Relaxed surfaces of Y2PdGa (P21/m)

Miller indices refer to the conventional cell with roughly a = 5.9 Å, b = 4.5 Å, c = 7.5 Å, beta = 111.1°. A slab's termination, or an adsorbate's site, needn't be the most stable one. Unless it was free, the lattice is the bulk crystal's, which may come from another functional.

A (10-1) slab (4 Ga, 4 Pd and 8 Y atoms), relaxed in RPBE:
16
Lattice="4.529 0 0 0 7.7627 0 0 0 23.9629" pbc="T T F"
Y 3.397 2.652 7.823
Y 3.397 6.676 7.83
Ga 1.132 4.672 8.188
Pd 1.132 0.742 8.584
Pd 3.397 4.632 9.976
Ga 3.397 0.782 10.235
Y 1.132 2.758 10.707
Y 1.132 6.455 10.805
Y 3.397 4.25 13.158
Y 3.397 0.184 13.256
Ga 1.132 2.16 13.728
Pd 1.132 6.073 13.987
Pd 3.397 2.2 15.379
Ga 3.397 6.033 15.775
Y 1.132 0.29 16.14
Y 1.132 4.029 16.132

A (10-1) slab with O added as an adsorbate (8 Ga, 1 O, 8 Pd and 16 Y atoms), relaxed in RPBE with the first 16 atoms held:
33
Lattice="4.529 7.7627 0 -4.529 7.7627 0 0 0 23.9629" pbc="T T F"
Y -1.132 2.652 6.573
Y -1.132 6.676 6.58
Y 3.397 6.676 6.58
Y -1.132 10.415 6.573
Ga 1.132 4.672 6.938
Ga 1.132 12.435 6.938
Pd -3.397 8.505 7.334
Pd 1.132 8.505 7.334
Pd -1.132 4.632 8.726
Pd -1.132 12.395 8.726
Ga -1.132 8.545 8.985
Ga 3.397 8.545 8.985
Y 1.132 2.758 9.457
Y 1.132 10.521 9.457
Y -3.397 6.455 9.555
Y 1.132 6.455 9.555
Y -1.121 4.335 11.897
Y -1.144 12.097 11.897
Y -1.17 7.983 12.013
Y 3.434 7.983 12.013
Ga 1.132 9.97 12.463
Ga 1.132 2.285 12.579
Pd -3.397 6.122 12.717
Pd 1.132 6.142 12.72
Pd -1.231 2.29 13.999
Pd -1.033 10.053 13.999
Ga -1.122 6.092 14.493
Ga 3.387 6.092 14.493
Y 1.132 8.062 14.833
Y 1.132 11.921 14.826
Y 1.132 3.971 15.234
Y -3.397 8.252 15.179
O 1.132 2.215 16.293

A (10-1) slab with O added as an adsorbate (8 Ga, 1 O, 8 Pd and 16 Y atoms), relaxed in RPBE with the first 16 atoms held:
33
Lattice="4.529 7.7627 0 -4.529 7.7627 0 0 0 23.9629" pbc="T T F"
Y -1.132 2.652 6.573
Y -1.132 6.676 6.58
Y 3.397 6.676 6.58
Y -1.132 10.415 6.573
Ga 1.132 4.672 6.938
Ga 1.132 12.435 6.938
Pd -3.397 8.505 7.334
Pd 1.132 8.505 7.334
Pd -1.132 4.632 8.726
Pd -1.132 12.395 8.726
Ga -1.132 8.545 8.985
Ga 3.397 8.545 8.985
Y 1.132 2.758 9.457
Y 1.132 10.521 9.457
Y -3.397 6.455 9.555
Y 1.132 6.455 9.555
Y -1.122 4.326 11.901
Y -1.129 12.096 11.898
Y -1.126 8.078 12.006
Y 3.403 8.083 12.013
Ga 1.14 2.235 12.531
Ga 1.136 10.122 12.549
Pd -3.383 6.174 12.626
Pd 1.2 6.191 12.708
Pd -1.123 2.397 14.16
Pd -1.117 10.014 14.164
Ga -1.021 6.132 14.381
Ga 3.358 6.153 14.423
Y 1.255 4.062 14.889
Y 1.247 8.263 14.893
Y -3.333 7.961 15.054
Y 1.186 12.123 15.089
O -2.555 6.162 15.913

A (10-1) slab (8 Ga, 8 Pd and 16 Y atoms), relaxed in RPBE with the first 16 atoms held:
32
Lattice="4.529 7.7627 0 -4.529 7.7627 0 0 0 23.9629" pbc="T T F"
Y -1.132 2.652 6.573
Y -1.132 6.676 6.58
Y 3.397 6.676 6.58
Y -1.132 10.415 6.573
Ga 1.132 4.672 6.938
Ga 1.132 12.435 6.938
Pd -3.397 8.505 7.334
Pd 1.132 8.505 7.334
Pd -1.132 4.632 8.726
Pd -1.132 12.395 8.726
Ga -1.132 8.545 8.985
Ga 3.397 8.545 8.985
Y 1.132 2.758 9.457
Y 1.132 10.521 9.457
Y -3.397 6.455 9.555
Y 1.132 6.455 9.555
Y -1.132 4.295 11.911
Y -1.133 12.058 11.911
Y -1.133 7.997 12.013
Y 3.397 7.997 12.013
Ga 1.132 2.215 12.486
Ga 1.132 9.978 12.484
Pd -3.397 6.121 12.745
Pd 1.132 6.118 12.743
Pd -1.13 2.248 14.145
Pd -1.135 10.011 14.145
Ga -1.133 6.084 14.532
Ga 3.397 6.084 14.532
Y 1.132 4.078 14.891
Y -3.397 8.11 14.898
Y 1.132 8.106 14.897
Y 1.132 11.842 14.892
